Relaxed structures: F-43m BN(110) on F-43m ZrCoBi(110)

3 cells of BN(110) on 1 of ZrCoBi(110), with [1-1-2] along [1-10]; the film is strained by −1.4% and −1.4% in the plane and +0.4% along its normal. The learned potential PET-MAD placed the film on the substrate, for up to three pairs of terminations. DFT then relaxed up to 6 Å on each side of the interface, with the rest of the substrate held and the rest of the film rigid, and the same atoms of each slab alone.

The interface (33 B, 11 Bi, 11 Co, 33 N and 11 Zr atoms), relaxed in r2SCAN+rVV10:
99
Lattice="4.361 0 0 0 6.1675 0 0 0 50.4" pbc="T T F"
Bi 4.358 3.041 6.718
Zr 4.358 6.137 7.091
Co 2.177 4.608 7.155
Zr 2.18 3.105 9.047
Co 4.358 1.503 9.092
Bi 2.178 0.031 9.192
Bi 4.36 3.071 11.274
Co 2.179 4.622 11.321
Zr 0 6.151 11.324
Bi 2.18 0 13.468
Co 0 1.542 13.468
Zr 2.18 3.084 13.468
Zr 0 0 15.649
Bi 0 3.084 15.649
Co 2.18 4.626 15.649
Bi 2.18 0 17.829
Co 0 1.542 17.829
Zr 2.18 3.084 17.829
Zr 0 0 20.01
Bi 0 3.084 20.01
Co 2.18 4.626 20.01
Bi 2.18 0 22.19
Co 0 1.542 22.19
Zr 2.18 3.084 22.19
Bi 0.004 3.104 24.347
Zr 4.346 0.015 24.387
Co 2.18 4.649 24.393
Co 4.325 1.574 26.494
Zr 2.197 3.127 26.51
Bi 2.136 0.045 26.599
Bi 0.074 3.142 28.631
Zr 4.258 0.07 28.816
Co 2.115 4.838 28.982
N 0.123 0.439 30.906
N 2.96 2.464 30.949
N 1.579 4.554 30.893
B 4.315 1.92 30.987
B 2.878 3.915 31.019
B 1.514 6.012 30.962
N 2.281 0.418 32.145
B 2.244 1.952 32.146
N 0.798 2.474 32.145
B 0.786 3.995 32.119
N 3.725 4.533 32.133
B 3.717 6.064 32.144
N 0.08 0.411 33.437
B 0.067 1.957 33.443
B 2.981 4.005 33.445
N 1.53 4.523 33.425
B 1.534 6.063 33.436
N 2.977 2.467 33.456
N 2.258 0.413 34.715
B 2.26 1.956 34.715
N 0.804 2.468 34.715
B 0.806 4.011 34.715
N 3.711 4.524 34.715
B 3.713 6.067 34.715
N 0.077 0.413 35.997
B 0.079 1.956 35.997
N 2.985 2.468 35.997
B 2.986 4.011 35.997
N 1.531 4.524 35.997
B 1.533 6.067 35.997
N 2.258 0.413 37.278
B 2.26 1.956 37.278
N 0.804 2.468 37.278
B 0.806 4.011 37.278
N 3.711 4.524 37.278
B 3.713 6.067 37.278
N 0.077 0.413 38.56
B 0.079 1.956 38.56
N 2.985 2.468 38.56
B 2.986 4.011 38.56
N 1.531 4.524 38.56
B 1.533 6.067 38.56
N 2.258 0.413 39.842
B 2.26 1.956 39.842
N 0.804 2.468 39.842
B 0.806 4.011 39.842
N 3.711 4.524 39.842
B 3.713 6.067 39.842
N 0.076 0.411 41.117
B 0.077 1.954 41.098
N 2.983 2.467 41.117
B 2.984 4.009 41.098
N 1.53 4.523 41.117
B 1.53 6.065 41.098
N 2.272 0.422 42.421
B 2.256 1.953 42.439
N 0.818 2.478 42.421
B 0.803 4.008 42.439
N 3.725 4.533 42.421
B 3.71 6.064 42.439
B 4.285 1.846 43.46
B 2.832 3.902 43.46
B 1.378 5.957 43.46
N 0.114 0.437 43.688
N 3.021 2.493 43.688
N 1.567 4.548 43.688

The strained slab of F-43m BN(110) alone (33 B and 33 N atoms), relaxed in r2SCAN+rVV10:
66
Lattice="4.361 0 0 0 6.1675 0 0 0 25.92" pbc="T T F"
N 0.079 0.491 6.546
N 2.987 2.547 6.546
N 1.533 4.603 6.546
B 4.258 1.904 6.766
B 2.803 3.959 6.766
B 1.35 6.015 6.766
N 2.235 0.473 7.813
B 2.218 2.003 7.787
N 0.781 2.529 7.813
B 0.764 4.059 7.787
N 3.688 4.585 7.813
B 3.671 6.115 7.786
N 0.041 0.464 9.12
B 0.04 2.005 9.132
N 2.949 2.52 9.119
B 2.948 4.061 9.132
N 1.495 4.576 9.12
B 1.494 6.117 9.132
N 2.225 0.466 10.396
B 2.226 2.009 10.396
N 0.771 2.522 10.396
B 0.773 4.065 10.396
N 3.679 4.578 10.396
B 3.68 6.121 10.396
N 0.044 0.466 11.678
B 0.046 2.009 11.678
N 2.952 2.522 11.678
B 2.953 4.065 11.678
N 1.498 4.578 11.678
B 1.5 6.121 11.678
N 2.225 0.466 12.96
B 2.226 2.009 12.96
N 0.771 2.522 12.96
B 0.773 4.065 12.96
N 3.679 4.578 12.96
B 3.68 6.121 12.96
N 0.044 0.466 14.241
B 0.046 2.009 14.241
N 2.952 2.522 14.241
B 2.953 4.065 14.241
N 1.498 4.578 14.241
B 1.5 6.121 14.241
N 2.225 0.466 15.523
B 2.226 2.009 15.523
N 0.771 2.522 15.523
B 0.773 4.065 15.523
N 3.679 4.578 15.523
B 3.68 6.121 15.523
N 0.043 0.465 16.798
B 0.044 2.007 16.779
N 2.95 2.521 16.798
B 2.951 4.063 16.779
N 1.496 4.577 16.798
B 1.497 6.119 16.779
N 2.239 0.475 18.102
B 2.223 2.006 18.12
N 0.785 2.531 18.102
B 0.77 4.062 18.12
N 3.692 4.587 18.102
B 3.677 6.118 18.12
B 4.253 1.899 19.142
B 2.799 3.955 19.142
B 1.345 6.011 19.142
N 0.081 0.49 19.37
N 2.988 2.546 19.37
N 1.534 4.602 19.37
